Relaxed structures: R-3c RhF3(01-12) on R-3c Ga2O3(01-12)

1 cell of RhF3(01-12) on 1 of Ga2O3(01-12), with [2-1-10] along [2-1-10]; the film is strained by +3.1% and +0.2% in the plane and −0.2% along its normal. The learned potential PET-MAD placed the film on the substrate, for up to three pairs of terminations. DFT then relaxed up to 6 Å on each side of the interface, with the rest of the substrate held and the rest of the film rigid, and the same atoms of each slab alone.

The interface (42 F, 20 Ga, 30 O and 14 Rh atoms), relaxed in r2SCAN+rVV10:
106
Lattice="4.9855 0 0 0 5.3197 0 0 0 56" pbc="T T F"
O 1.763 0.865 6.729
O 0.734 3.525 6.73
Ga 2.32 2.64 7.155
Ga 0.178 5.299 7.154
O 4.029 1.434 7.718
O 3.454 4.095 7.718
Ga 2.539 0.275 8.53
Ga 4.943 2.933 8.53
O 1.713 2.186 8.962
O 0.785 4.846 8.961
O 3.261 0.429 10.315
O 4.22 3.087 10.315
Ga 2.491 2.326 10.687
Ga 0.003 4.985 10.684
O 0.98 1.133 11.443
O 1.513 3.793 11.443
Ga 0 2.605 12.208
Ga 2.493 5.265 12.208
O 3.249 1.842 12.545
O 4.229 4.502 12.545
O 1.736 0.101 13.973
O 0.756 2.76 13.973
Ga 2.493 1.997 14.31
Ga 0 4.657 14.31
O 4.005 0.809 15.074
O 3.473 3.469 15.074
Ga 0 2.281 15.839
Ga 2.493 4.941 15.839
O 1.736 1.518 16.176
O 0.756 4.178 16.176
O 4.229 2.437 17.604
O 3.249 5.097 17.604
Ga 2.493 1.674 17.941
Ga 0 4.333 17.941
O 0.986 0.48 18.722
O 1.507 3.139 18.688
Ga 0.027 1.956 19.488
Ga 2.477 4.611 19.472
O 3.268 1.208 19.831
O 4.211 3.844 19.766
O 0.834 2.197 21.247
O 1.75 4.672 21.217
Ga 4.955 4.076 21.475
Ga 2.641 1.395 21.641
O 4.132 0.212 22.272
O 3.611 2.923 22.465
Ga 0.241 1.698 23.081
Ga 2.428 4.344 23.114
O 1.878 0.803 23.277
O 0.959 3.38 23.921
F 4.533 0.956 24.611
F 2.855 4.335 25.47
F 2.037 1.622 25.68
Rh 1.185 3.341 26.014
Rh 3.669 0.708 26.288
F 4.527 2.43 26.744
F 0.336 5.029 26.698
F 1.847 3.173 27.919
F 2.713 0.455 27.984
F 0.184 1.224 29.132
F 4.394 3.885 29.142
Rh 3.542 0.254 29.748
Rh 1.046 2.919 29.718
F 2.696 1.956 30.316
F 1.907 4.608 30.323
F 4.386 0.042 31.509
F 0.204 2.682 31.506
F 1.907 0.782 32.678
F 2.686 3.439 32.688
Rh 1.052 2.469 33.284
Rh 3.542 5.127 33.285
F 4.4 1.498 33.878
F 0.203 4.165 33.871
F 1.894 2.251 35.064
F 2.697 4.891 35.061
F 0.193 0.328 36.244
F 4.4 2.99 36.234
Rh 1.05 2.016 36.84
Rh 3.544 4.678 36.839
F 2.696 1.054 37.426
F 1.907 3.706 37.433
F 0.204 1.78 38.617
F 4.386 4.46 38.619
F 2.686 2.537 39.799
F 1.907 5.199 39.789
Rh 1.052 1.567 40.395
Rh 3.542 4.225 40.396
F 4.4 0.595 40.989
F 0.203 3.263 40.982
F 1.894 1.349 42.175
F 2.697 3.989 42.172
F 4.4 2.088 43.345
F 0.193 4.745 43.355
Rh 3.546 3.777 43.948
Rh 1.053 1.118 43.953
F 2.689 0.149 44.539
F 1.913 2.81 44.542
F 0.188 0.894 45.728
F 4.343 3.554 45.731
F 2.6 1.641 46.955
F 1.817 4.309 46.95
Rh 0.94 0.689 47.528
Rh 3.441 3.336 47.534
F 0.055 2.349 48.151
F 4.32 5.008 48.165
F 2.672 3.112 49.228

The strained slab of R-3c RhF3(01-12) alone (42 F and 14 Rh atoms), relaxed in r2SCAN+rVV10:
56
Lattice="4.9855 0 0 0 5.3197 0 0 0 38.4" pbc="T T F"
F 4.472 0.934 6.838
F 2.075 1.712 7.904
F 2.779 4.361 7.902
Rh 3.671 0.708 8.524
Rh 1.186 3.36 8.54
F 4.523 2.399 9.111
F 0.299 5.04 9.133
F 2.752 0.489 10.325
F 1.938 3.159 10.321
F 0.22 1.231 11.508
F 4.421 3.887 11.511
Rh 3.567 0.267 12.094
Rh 1.073 2.925 12.093
F 2.723 1.965 12.679
F 1.935 4.617 12.686
F 4.414 0.051 13.872
F 0.232 2.691 13.869
F 1.934 0.79 15.042
F 2.713 3.448 15.051
Rh 1.079 2.478 15.647
Rh 3.569 5.136 15.648
F 4.427 1.506 16.241
F 0.23 4.174 16.234
F 1.921 2.26 17.427
F 2.724 4.9 17.424
F 0.221 0.337 18.607
F 4.427 2.999 18.597
Rh 1.077 2.025 19.204
Rh 3.572 4.687 19.203
F 2.723 1.063 19.79
F 1.935 3.715 19.797
F 0.232 1.789 20.98
F 4.414 4.469 20.982
F 2.713 2.546 22.162
F 1.934 5.208 22.152
Rh 1.079 1.576 22.758
Rh 3.569 4.234 22.759
F 0.23 3.272 23.345
F 4.427 0.604 23.352
F 1.921 1.358 24.538
F 2.724 3.998 24.535
F 4.427 2.097 25.708
F 0.221 4.754 25.718
Rh 1.08 1.127 26.316
Rh 3.573 3.785 26.311
F 2.716 0.158 26.903
F 1.941 2.819 26.905
F 0.215 0.903 28.091
F 4.371 3.563 28.094
F 2.628 1.65 29.318
F 1.845 4.318 29.314
Rh 0.968 0.698 29.891
Rh 3.468 3.345 29.897
F 0.082 2.358 30.515
F 4.348 5.017 30.529
F 2.699 3.121 31.591
